Relaxed point defects in Zn3BeO4 (I-42m)

Each is one defect in a periodic cell, named by the atoms that it adds and removes. Nearby atoms may have rearranged, and its site needn't be the most stable one. Unless it was free, the lattice is the bulk crystal's, which may come from another functional.

C in place of one O atom (Be10CO39Zn30, charge -2), relaxed in r2SCAN:
80
Lattice="-4.3749 0 8.6165 -8.7497 4.3749 0 -6.5623 -6.5623 -4.3083" pbc="T T T"
Zn -15.275 -2.138 -4.201
O -7.834 -5.282 -3.39
O -9.727 -3.405 -3.395
Zn -10.9 -4.397 -2.172
Zn -8.775 -2.19 -2.184
Zn -11.001 -0.013 -2.152
Zn -6.489 -4.394 -2.119
Zn -13.154 -2.135 -2.123
O -9.956 -5.618 -0.951
O -11.805 -3.184 -0.976
O -7.554 -3.06 -0.968
C -14.382 -1.264 -0.954
O -9.973 -1.208 -0.98
O -5.582 -1.226 -0.959
O -7.521 1.188 -0.985
O -11.836 1.294 -0.947
Zn -13.158 -0.03 -0.12
Zn -8.669 -4.392 -0.027
Zn -13.118 -4.295 -0.022
Be -10.9 -2.196 -0.01
Be -6.568 -2.161 0.007
Zn -8.776 0.013 0.005
Zn -4.347 -0.027 0.016
Be -6.562 2.145 -0.007
Be -10.901 2.228 0.024
Be -15.361 -2.235 0.052
O -9.93 -3.166 0.947
O -7.495 3.085 0.917
O -14.398 -3.227 1.034
O -5.613 -3.056 0.996
O -11.802 -1.238 0.984
O -7.531 -1.18 0.964
O -3.103 -1.199 0.998
O -5.583 1.197 0.956
O -9.946 1.266 0.984
O -16.356 -1.286 1.051
Zn -10.938 -4.363 2.131
Zn -8.74 -2.184 2.143
Zn -13.138 -2.147 2.059
Zn -15.288 -0.009 2.072
Zn -10.928 0.028 2.143
Zn -17.567 -2.231 2.212
Zn -4.355 -2.165 2.153
Zn -6.563 0.013 2.173
Zn -2.09 0.041 2.184
Zn -8.718 2.259 2.197
O -9.731 -5.312 3.35
O -16.557 -3.464 3.345
O -12.193 -3.399 3.292
O -7.765 -3.41 3.306
O -14.086 -0.958 3.31
O -9.688 -0.939 3.332
O -12.189 0.945 3.345
O -5.331 -0.949 3.359
O -7.778 0.974 3.371
O -9.803 3.318 3.426
Zn -15.321 -2.195 4.247
Zn -10.955 -2.18 4.245
Be -13.139 -4.361 4.265
Be -8.74 -4.357 4.276
Zn -6.561 -2.198 4.294
Be -13.152 -0.014 4.286
Be -8.739 -0.004 4.312
Be -4.373 0.007 4.315
Zn -11 2.134 4.368
O -9.706 -3.353 5.183
O -16.501 -0.955 5.182
O -12.183 -0.971 5.232
O -7.778 -0.969 5.275
O -14.099 0.944 5.27
O -9.734 0.901 5.281
O -5.34 0.974 5.254
O -12.222 3.391 5.302
Zn -8.757 -2.231 6.463
Zn -10.961 -0.065 6.46
Zn -6.537 -0.007 6.458
Zn -8.782 2.118 6.482
Zn -13.172 2.158 6.499
O -7.526 1.197 7.649
O -5.566 -1.181 7.691

C in place of one O atom (Be10CO39Zn30, atomic moments summing to 1.4 μB), loosely relaxed in r2SCAN:
80
Lattice="-4.3749 0 8.6165 -8.7497 4.3749 0 -6.5623 -6.5623 -4.3083" pbc="T T T"
Zn -6.555 -6.542 -4.288
O -7.763 -5.301 -3.316
O -9.712 -3.413 -3.349
Zn -10.936 -4.377 -2.152
Zn -6.479 -4.314 -2.183
Zn -8.746 -2.195 -2.155
Zn -13.087 -2.14 -2.198
Zn -10.924 0.001 -2.172
O -9.978 -5.599 -0.958
O -7.509 -3.156 -0.968
O -11.912 -3.135 -0.977
O -9.976 -1.227 -0.97
O -5.585 -1.235 -0.959
O -7.524 1.225 -0.952
O -11.84 1.28 -0.992
C -14.388 -1.263 -0.908
Zn -13.082 0.054 -0.091
Zn -13.145 -4.361 -0.003
Zn -8.738 -4.39 0.004
Be -10.941 -2.18 -0.015
Be -6.548 -2.19 -0.006
Zn -8.751 -0.003 0.004
Zn -4.365 -0.012 0.029
Be -10.909 2.215 0.001
Be -6.564 2.179 0.016
Be -15.405 -2.295 0.085
O -5.579 -3.155 0.94
O -9.986 -3.145 0.943
O -11.91 -1.213 0.933
O -7.514 -1.235 0.948
O -14.392 -3.215 1.024
O -16.326 -1.265 1.015
O -3.122 -1.221 0.976
O -9.966 1.234 0.954
O -5.603 1.221 0.969
O -7.515 3.158 0.98
Zn -10.948 -4.375 2.138
Zn -13.137 -2.188 2.124
Zn -8.755 -2.19 2.136
Zn -4.364 -2.191 2.144
Zn -15.299 -0.012 2.123
Zn -10.943 0.012 2.132
Zn -17.548 -2.225 2.194
Zn -6.572 -0.004 2.155
Zn -2.161 0.014 2.175
Zn -8.759 2.199 2.166
O -9.72 -5.316 3.349
O -12.171 -3.41 3.335
O -7.769 -3.405 3.309
O -14.08 -0.964 3.329
O -5.327 -0.961 3.33
O -9.707 -0.946 3.319
O -12.179 0.937 3.334
O -7.794 0.964 3.341
O -16.551 -3.434 3.367
O -9.781 3.34 3.387
Be -13.116 -4.368 4.316
Be -8.731 -4.349 4.267
Zn -15.296 -2.197 4.271
Zn -10.948 -2.163 4.27
Zn -6.553 -2.188 4.291
Be -13.132 -0.011 4.298
Be -8.749 0.002 4.298
Be -4.38 0 4.303
Zn -10.988 2.134 4.346
O -9.679 -3.358 5.207
O -16.506 -0.938 5.215
O -7.77 -0.948 5.249
O -12.17 -0.963 5.268
O -9.721 0.926 5.282
O -14.077 0.962 5.256
O -5.343 0.967 5.251
O -12.194 3.404 5.278
Zn -8.729 -2.166 6.439
Zn -10.951 -0.021 6.481
Zn -6.552 0.001 6.46
Zn -8.773 2.122 6.511
Zn -13.14 2.177 6.478
O -5.579 -1.198 7.668
O -7.505 1.205 7.687

C in place of one O atom (Be10CO39Zn30, charge +2, atomic moments summing to 1.4 μB), loosely relaxed in r2SCAN:
80
Lattice="-4.3749 0 8.6165 -8.7497 4.3749 0 -6.5623 -6.5623 -4.3083" pbc="T T T"
O -7.787 -5.304 -3.376
O -9.712 -3.429 -3.338
Zn -6.604 -4.225 -2.261
Zn -12.986 -2.242 -2.276
Zn -8.777 -2.176 -2.158
Zn -10.918 -4.409 -2.142
Zn -10.928 0.024 -2.148
C -14.6 -1.479 -1.268
O -15.555 -2.432 -1.131
O -11.898 -3.171 -0.97
O -7.537 -3.142 -0.961
O -9.993 -1.225 -0.959
O -7.518 1.201 -0.965
O -9.914 -5.625 -0.93
O -5.582 -1.252 -0.942
O -11.927 1.202 -0.936
Zn -13.198 -0.063 -0.061
Zn -13.109 -4.373 0.027
Zn -8.737 -4.352 0.038
Be -10.946 -2.193 -0.014
Be -6.565 -2.199 0.005
Zn -8.743 -0.039 -0.008
Zn -4.378 -0.026 0.023
Be -10.949 2.174 0.014
Be -6.543 2.15 -0.015
Be -15.363 -2.242 0.472
O -5.621 -3.214 0.926
O -11.964 -1.244 0.907
O -7.499 3.142 0.899
O -9.992 -3.134 0.961
O -7.507 -1.234 0.973
O -3.124 -1.246 1.011
O -9.974 1.229 0.97
O -5.598 1.209 0.98
O -14.348 -3.196 1.095
O -16.313 -1.229 1.102
Zn -8.642 2.101 2.028
Zn -4.422 -2.212 2.12
Zn -10.969 -0.026 2.094
Zn -2.25 0.1 2.057
Zn -10.937 -4.37 2.155
Zn -13.079 -2.169 2.221
Zn -8.763 -2.172 2.155
Zn -6.562 -0.008 2.178
Zn -15.314 0.053 2.241
Zn -17.57 -2.223 2.259
O -5.313 -0.962 3.342
O -9.721 -0.913 3.316
O -12.235 0.891 3.284
O -9.722 -5.307 3.376
O -16.536 -3.448 3.357
O -12.146 -3.411 3.365
O -7.801 -3.366 3.364
O -14.109 -0.982 3.363
O -7.806 1.018 3.358
Zn -10.948 -6.547 4.304
Be -13.127 -4.361 4.295
Be -8.743 -4.339 4.304
Zn -15.306 -2.218 4.303
Zn -6.564 -2.154 4.323
Zn -10.925 -2.139 4.284
Be -13.174 -0.038 4.311
Be -8.766 0.02 4.289
Be -4.361 -0.014 4.307
Zn -11.214 1.919 4.507
O -9.686 -3.355 5.249
O -16.506 -0.93 5.239
O -12.171 -0.951 5.271
O -7.799 -0.914 5.258
O -5.31 0.95 5.264
O -14.081 0.977 5.264
O -9.743 0.978 5.256
O -12.146 3.387 5.276
Zn -8.708 -2.163 6.459
Zn -10.941 -0.067 6.504
Zn -6.547 0 6.459
Zn -8.767 2.087 6.544
Zn -13.167 2.166 6.519
O -5.622 -1.231 7.675
O -7.506 1.187 7.689

C in place of one O atom (Be10CO39Zn30, charge +4), loosely relaxed in r2SCAN:
80
Lattice="-4.3749 0 8.6165 -8.7497 4.3749 0 -6.5623 -6.5623 -4.3083" pbc="T T T"
O -9.718 -3.438 -3.327
O -7.24 -5.748 -2.755
Zn -6.473 -3.887 -2.164
Zn -8.798 -2.159 -2.158
Zn -10.92 0.001 -2.196
Zn -11.003 -4.343 -2.127
Zn -13.172 -2.123 -2.145
C -15.224 -1.851 -1.805
O -15.86 -2.728 -1.07
O -11.968 -3.086 -0.973
O -5.597 -1.279 -0.978
O -10.006 -1.22 -0.974
O -7.51 1.219 -0.972
O -11.829 1.299 -1.031
O -9.971 -5.554 -0.923
O -7.571 -3.139 -0.907
Zn -13.096 -4.373 0.011
Be -10.959 -2.165 -0.022
Be -6.569 -2.163 0.031
Zn -8.733 -0.053 -0.05
Zn -4.41 -0.036 -0.011
Be -6.507 2.14 -0.017
Be -10.888 2.224 -0.034
Zn -8.78 -4.346 0.077
Zn -12.891 0.248 0.146
Be -15.403 -2.344 0.459
O -5.604 -3.188 0.926
O -3.158 -1.27 0.945
O -11.94 -1.201 0.929
O -9.986 1.222 0.912
O -7.451 3.102 0.939
O -10.011 -3.1 0.966
O -16.249 -1.215 1.017
O -7.498 -1.214 0.973
O -5.572 1.199 0.96
O -14.318 -3.185 1.078
Zn -8.596 1.946 1.96
Zn -8.734 -2.179 2.148
Zn -10.894 -0.002 2.132
Zn -10.941 -4.333 2.153
Zn -17.504 -2.194 2.191
Zn -4.429 -2.192 2.179
Zn -13.083 -2.125 2.195
Zn -15.288 0.037 2.222
Zn -6.533 -0.01 2.176
Zn -2.475 -0.045 2.164
O -9.694 -5.289 3.332
O -16.522 -3.433 3.339
O -9.683 -0.92 3.32
O -12.227 0.876 3.273
O -12.168 -3.417 3.398
O -7.771 -3.383 3.351
O -14.124 -1.006 3.385
O -5.298 -0.941 3.362
O -7.772 1.002 3.361
Be -13.375 -4.126 4.091
Zn -10.93 -2.1 4.247
Be -8.719 -4.339 4.283
Zn -15.384 -2.174 4.34
Zn -6.556 -2.154 4.318
Be -13.175 -0.048 4.307
Be -8.734 0.025 4.284
Be -4.378 0.017 4.334
Zn -11.208 1.919 4.493
O -9.652 -3.323 5.201
O -7.758 -0.881 5.245
O -14.072 0.971 5.244
O -9.737 0.969 5.24
O -12.172 -0.966 5.27
O -16.589 -0.938 5.291
O -5.301 0.984 5.278
O -12.124 3.409 5.26
Zn -8.666 -2.095 6.419
Zn -6.53 0.04 6.447
Zn -10.946 -0.051 6.491
Zn -8.787 2.084 6.501
Zn -13.156 2.153 6.478
O -5.575 -1.172 7.661
O -7.497 1.212 7.709
Zn -12.923 4.251 8.417

C in place of one O atom (Be10CO39Zn30, charge -1, atomic moments summing to 0.7 μB), relaxed in r2SCAN:
80
Lattice="-4.3749 0 8.6165 -8.7497 4.3749 0 -6.5623 -6.5623 -4.3083" pbc="T T T"
Zn -15.306 -2.171 -4.264
O -7.808 -5.306 -3.361
O -9.728 -3.418 -3.368
Zn -10.957 -4.367 -2.16
Zn -6.433 -4.421 -2.197
Zn -8.737 -2.228 -2.161
Zn -13.185 -2.087 -2.209
Zn -10.962 -0.014 -2.154
O -9.987 -5.602 -0.971
O -7.483 -3.17 -0.99
O -11.923 -3.118 -0.998
O -9.965 -1.237 -0.985
O -5.581 -1.236 -0.962
O -7.525 1.201 -0.978
O -11.836 1.274 -0.954
C -14.345 -1.228 -0.86
Zn -8.708 -4.407 -0.025
Zn -13.142 -4.343 -0.02
Be -10.931 -2.185 -0.018
Be -6.545 -2.193 -0.005
Zn -13.112 0.016 -0.04
Zn -8.773 0.007 -0.002
Zn -4.36 -0.023 0.025
Be -10.905 2.214 0.014
Be -6.571 2.157 -0.001
Be -15.365 -2.262 0.084
O -9.965 -3.176 0.918
O -7.538 -1.222 0.93
O -7.514 3.115 0.938
O -14.393 -3.234 1.033
O -5.591 -3.072 0.999
O -16.345 -1.274 1.032
O -11.814 -1.233 0.989
O -3.11 -1.212 0.987
O -5.605 1.202 0.96
O -9.95 1.252 0.976
Zn -10.946 -4.37 2.134
Zn -13.13 -2.17 2.084
Zn -8.76 -2.197 2.117
Zn -15.285 -0.009 2.086
Zn -6.583 -0.017 2.147
Zn -17.56 -2.229 2.2
Zn -4.349 -2.162 2.17
Zn -10.918 0.024 2.159
Zn -2.131 0.02 2.183
Zn -8.739 2.238 2.188
O -9.73 -5.318 3.349
O -12.185 -3.412 3.317
O -7.771 -3.409 3.291
O -14.081 -0.966 3.313
O -9.689 -0.961 3.33
O -5.342 -0.948 3.349
O -7.792 0.958 3.346
O -16.558 -3.452 3.353
O -12.18 0.94 3.35
O -9.786 3.339 3.417
Be -13.134 -4.374 4.293
Be -8.729 -4.35 4.257
Zn -15.307 -2.199 4.254
Zn -10.951 -2.184 4.263
Zn -6.563 -2.2 4.285
Be -13.143 -0.021 4.293
Be -8.742 -0.014 4.305
Be -4.386 0.008 4.305
Zn -10.99 2.137 4.362
O -9.678 -3.358 5.192
O -16.5 -0.942 5.188
O -5.348 0.974 5.25
O -12.18 -0.981 5.252
O -7.772 -0.966 5.264
O -14.096 0.944 5.259
O -9.729 0.904 5.277
O -12.213 3.401 5.285
Zn -8.73 -2.206 6.461
Zn -10.958 -0.056 6.466
Zn -6.548 -0.004 6.457
Zn -8.786 2.11 6.495
Zn -13.157 2.158 6.476
O -5.578 -1.202 7.667
O -7.521 1.196 7.666

C in place of one O atom (Be10CO39Zn30, charge +1, atomic moments summing to 2.1 μB), loosely relaxed in r2SCAN:
80
Lattice="-4.3749 0 8.6165 -8.7497 4.3749 0 -6.5623 -6.5623 -4.3083" pbc="T T T"
O -7.791 -5.332 -3.339
O -9.711 -3.416 -3.348
Zn -10.929 -4.389 -2.159
Zn -6.601 -4.298 -2.223
Zn -13.041 -2.226 -2.232
Zn -8.762 -2.18 -2.158
Zn -10.912 0.014 -2.166
O -9.979 -5.604 -0.959
O -7.525 -3.158 -0.962
O -11.905 -3.148 -0.965
C -14.289 -1.172 -0.999
O -9.98 -1.224 -0.963
O -5.599 -1.237 -0.966
O -7.517 1.227 -0.964
O -11.867 1.258 -0.981
Zn -8.769 -4.379 0.004
Be -10.93 -2.183 -0.009
Be -6.56 -2.181 -0.007
Zn -8.742 0 -0.001
Zn -4.376 -0.01 0.009
Be -10.912 2.207 0
Be -6.557 2.175 -0.007
Zn -13.031 0.097 0.053
Be -15.466 -2.345 0.151
O -14.368 -3.171 0.977
O -5.595 -3.152 0.953
O -9.987 -3.143 0.956
O -16.29 -1.243 0.976
O -11.901 -1.221 0.95
O -7.52 -1.238 0.953
O -3.139 -1.232 0.963
O -9.971 1.23 0.957
O -5.602 1.227 0.959
O -7.519 3.15 0.962
Zn -10.948 -4.377 2.144
Zn -8.75 -2.191 2.148
Zn -6.569 -0.004 2.146
Zn -17.541 -2.203 2.182
Zn -13.121 -2.186 2.153
Zn -4.372 -2.176 2.161
Zn -15.308 0 2.156
Zn -10.917 0.003 2.153
Zn -2.2 -0.001 2.156
Zn -8.747 2.18 2.153
O -9.715 -5.321 3.35
O -16.54 -3.415 3.348
O -12.17 -3.416 3.344
O -7.785 -3.413 3.335
O -14.082 -0.962 3.335
O -9.706 -0.963 3.341
O -5.336 -0.957 3.339
O -12.172 0.942 3.327
O -7.794 0.96 3.341
O -9.728 3.395 3.361
Zn -10.935 -6.553 4.307
Be -13.131 -4.371 4.303
Be -8.743 -4.363 4.288
Zn -15.293 -2.193 4.285
Zn -10.948 -2.174 4.287
Zn -6.562 -2.183 4.303
Be -13.128 -0.004 4.301
Be -8.745 -0.002 4.302
Be -4.38 -0.002 4.304
Zn -10.975 2.142 4.322
Zn -6.565 2.166 4.301
O -9.704 -3.401 5.252
O -12.169 -0.963 5.267
O -7.783 -0.952 5.261
O -16.52 -0.949 5.251
O -14.076 0.967 5.255
O -9.711 0.955 5.265
O -5.335 0.958 5.263
O -12.164 3.41 5.262
Zn -8.741 -2.17 6.445
Zn -10.941 -0.009 6.46
Zn -6.553 -0.006 6.462
Zn -8.762 2.141 6.494
Zn -13.125 2.185 6.462
O -5.584 -1.215 7.659
O -7.515 1.214 7.666

C in place of one O atom (Be10CO39Zn30, charge +3, atomic moments summing to 0.7 μB), loosely relaxed in r2SCAN:
80
Lattice="-4.3749 0 8.6165 -8.7497 4.3749 0 -6.5623 -6.5623 -4.3083" pbc="T T T"
O -9.718 -3.429 -3.342
O -7.288 -5.76 -2.876
Zn -13.192 -2.175 -2.22
Zn -8.761 -2.182 -2.163
Zn -10.924 -0.01 -2.196
Zn -10.993 -4.345 -2.139
Zn -6.263 -4.101 -1.859
C -15.198 -1.736 -1.843
O -15.827 -2.723 -1.095
O -11.975 -3.084 -0.995
O -5.58 -1.26 -0.957
O -9.989 -1.22 -0.981
O -7.502 1.191 -1.01
O -11.833 1.287 -1.017
O -9.972 -5.56 -0.939
O -7.549 -3.101 -0.914
Zn -13.108 -4.361 0.005
Zn -8.764 -4.334 0.034
Be -10.959 -2.159 -0.041
Be -6.584 -2.137 0.035
Zn -8.741 -0.019 -0.034
Zn -4.377 -0.027 -0.002
Be -6.513 2.115 -0.043
Be -10.891 2.216 -0.019
Zn -12.931 0.23 0.131
Be -15.42 -2.307 0.399
O -5.615 -3.17 0.944
O -10.016 -3.106 0.947
O -11.936 -1.192 0.92
O -9.976 1.236 0.943
O -5.561 1.192 0.949
O -7.45 3.038 0.88
O -3.147 -1.263 0.963
O -16.272 -1.202 1.027
O -7.518 -1.201 0.984
O -14.332 -3.154 1.056
Zn -8.653 2.081 2.045
Zn -10.936 -4.339 2.147
Zn -8.761 -2.178 2.145
Zn -10.891 -0.007 2.143
Zn -17.516 -2.19 2.202
Zn -4.421 -2.178 2.18
Zn -13.084 -2.12 2.185
Zn -15.317 0.047 2.23
Zn -6.55 0.013 2.168
Zn -2.391 -0.026 2.167
O -9.708 -5.293 3.339
O -16.518 -3.444 3.32
O -9.706 -0.946 3.347
O -12.22 0.891 3.28
O -12.168 -3.407 3.373
O -7.806 -3.374 3.368
O -14.125 -0.992 3.368
O -5.316 -0.937 3.358
O -7.787 1.002 3.359
Be -13.341 -4.135 4.105
Be -8.751 -4.34 4.315
Zn -15.376 -2.182 4.319
Zn -10.921 -2.168 4.32
Zn -6.568 -2.155 4.315
Be -13.173 -0.045 4.301
Be -8.743 0.019 4.283
Be -4.381 0.024 4.318
Zn -11.196 1.937 4.502
O -14.082 0.971 5.238
O -9.732 0.972 5.241
O -9.692 -3.37 5.293
O -12.176 -0.966 5.254
O -16.574 -0.947 5.273
O -7.769 -0.887 5.252
O -5.31 0.989 5.266
O -12.134 3.415 5.258
Zn -8.68 -2.108 6.424
Zn -6.525 0.034 6.443
Zn -10.938 -0.079 6.473
Zn -13.154 2.149 6.476
Zn -8.763 2.1 6.487
O -5.587 -1.196 7.642
O -7.481 1.22 7.699
Zn -12.969 4.261 8.469
